Relaxed structures: Fm-3m Au(100) on I-4 ZnAl2Se4(001)

8 cells of Au(100) on 2 of ZnAl2Se4(001), with [010] along [110]; the film is strained by −4.7% and −4.7% in the plane and +6.9% along its normal. The learned potential PET-MAD placed the film on the substrate, for up to three pairs of terminations. DFT then relaxed up to 6 Å on each side of the interface, with the rest of the substrate held and the rest of the film rigid, and the same atoms of each slab alone.

The interface (Al16Au48Se32Zn8), relaxed in r2SCAN+rVV10:
104
Lattice="5.5429 5.5429 0 -5.5429 5.5429 0 0 0 48" pbc="T T F"
Se -1.39 4.227 7.446
Se -4.158 6.855 7.446
Se 1.331 6.907 7.785
Se -1.336 9.724 7.786
Zn -2.77 3.084 8.939
Zn -2.784 8.005 8.941
Al -5.26 5.55 8.975
Al -0.287 5.534 8.975
Al 2.771 5.547 8.971
Se -1.294 1.346 10.394
Se 1.293 4.197 10.391
Se -4.074 4.261 10.617
Se -1.47 6.825 10.615
Al -0.002 8.313 11.777
Al -0.002 2.77 11.896
Se -1.46 4.175 13.078
Se 4.083 4.175 13.078
Se -4.083 6.911 13.078
Se 1.46 6.911 13.078
Zn 0 0 14.512
Al -2.771 2.772 14.512
Al 2.771 2.771 14.512
Zn 0 5.543 14.512
Se -1.368 1.46 15.947
Se 1.368 4.083 15.947
Se -1.368 7.003 15.947
Se 1.368 9.626 15.947
Al -2.772 5.543 17.225
Al 2.771 5.543 17.225
Se 1.312 1.403 18.504
Se -1.312 4.14 18.504
Se 1.312 6.946 18.504
Se -1.312 9.683 18.504
Al 0 0 19.938
Zn -2.771 2.772 19.938
Zn 2.771 2.771 19.938
Al 0 5.543 19.938
Se -4.14 4.231 21.373
Se 1.403 4.231 21.373
Se -1.403 6.855 21.373
Se 4.14 6.855 21.373
Al -0.003 2.775 22.653
Al 0.004 8.31 22.671
Se -1.477 4.183 23.904
Se 4.04 4.184 23.888
Se -4.086 6.916 23.924
Se 1.48 6.865 23.892
Zn 0.07 5.417 25.345
Zn 5.416 5.619 25.322
Al 2.819 8.235 25.349
Al 2.696 2.834 25.379
Se 1.254 9.564 26.613
Se -1.371 6.953 26.656
Se -1.161 1.68 26.805
Se 1.734 4.455 26.813
Al -2.852 5.476 27.853
Au 1.261 4.011 29.329
Au 4.026 6.84 29.358
Au -1.504 4.1 29.478
Au -4.253 6.792 29.477
Au 4.042 4.086 29.576
Au 1.281 6.8 29.577
Au -1.447 6.897 29.605
Au 1.238 9.541 29.578
Au -0.078 2.704 31.587
Au 2.658 2.713 31.746
Au 2.694 5.479 31.725
Au 5.449 5.5 31.738
Au 2.717 8.235 31.737
Au -0.072 5.441 31.751
Au -2.856 5.473 31.84
Au -0.084 8.244 31.809
Au 1.3 1.34 34.027
Au -1.448 4.091 34.028
Au 1.313 4.101 33.983
Au 4.076 4.111 34.029
Au -1.457 6.876 34.02
Au 1.321 6.865 34.029
Au 4.089 6.879 33.981
Au 1.309 9.641 34.012
Au -0.072 2.719 36.258
Au 2.699 2.719 36.258
Au -2.844 5.49 36.258
Au -0.072 5.49 36.258
Au 2.699 5.49 36.258
Au 5.47 5.49 36.258
Au -0.072 8.261 36.258
Au 2.699 8.261 36.258
Au 1.309 1.325 38.469
Au -1.463 4.096 38.469
Au 1.309 4.096 38.469
Au 4.08 4.096 38.469
Au -1.463 6.867 38.469
Au 1.309 6.867 38.469
Au 4.08 6.867 38.469
Au 1.309 9.639 38.469
Au -0.075 2.712 40.69
Au 2.696 2.712 40.69
Au -2.847 5.483 40.69
Au -0.075 5.483 40.69
Au 2.696 5.483 40.69
Au 5.468 5.483 40.69
Au -0.075 8.255 40.69
Au 2.696 8.255 40.69

The strained slab of Fm-3m Au(100) alone (Au48), relaxed in r2SCAN+rVV10:
48
Lattice="5.5429 5.5429 0 -5.5429 5.5429 0 0 0 25.6" pbc="T T F"
Au 1.306 1.329 7.2
Au -1.465 4.1 7.2
Au 1.306 4.1 7.2
Au 4.077 4.1 7.2
Au -1.465 6.872 7.2
Au 1.306 6.872 7.2
Au 4.077 6.872 7.2
Au 1.306 9.643 7.2
Au -0.08 2.715 9.402
Au 2.691 2.715 9.401
Au -2.852 5.486 9.402
Au -0.08 5.486 9.402
Au 2.691 5.486 9.402
Au 5.463 5.486 9.402
Au -0.08 8.258 9.402
Au 2.691 8.258 9.401
Au 1.305 1.33 11.663
Au -1.466 4.102 11.663
Au 1.305 4.102 11.663
Au 4.077 4.102 11.663
Au -1.466 6.873 11.663
Au 1.305 6.873 11.663
Au 4.077 6.873 11.663
Au 1.305 9.645 11.663
Au -0.08 2.716 13.899
Au 2.692 2.716 13.899
Au -2.851 5.487 13.899
Au -0.08 5.487 13.899
Au 2.692 5.487 13.899
Au 5.463 5.487 13.899
Au -0.08 8.259 13.899
Au 2.692 8.259 13.899
Au 1.302 1.322 16.109
Au -1.47 4.093 16.109
Au 1.302 4.093 16.109
Au 4.073 4.093 16.109
Au -1.47 6.865 16.109
Au 1.302 6.865 16.109
Au 4.073 6.865 16.109
Au 1.302 9.636 16.109
Au -0.082 2.709 18.331
Au 2.689 2.709 18.331
Au -2.854 5.48 18.331
Au -0.082 5.48 18.331
Au 2.689 5.48 18.331
Au 5.461 5.48 18.331
Au -0.082 8.252 18.331
Au 2.689 8.252 18.331
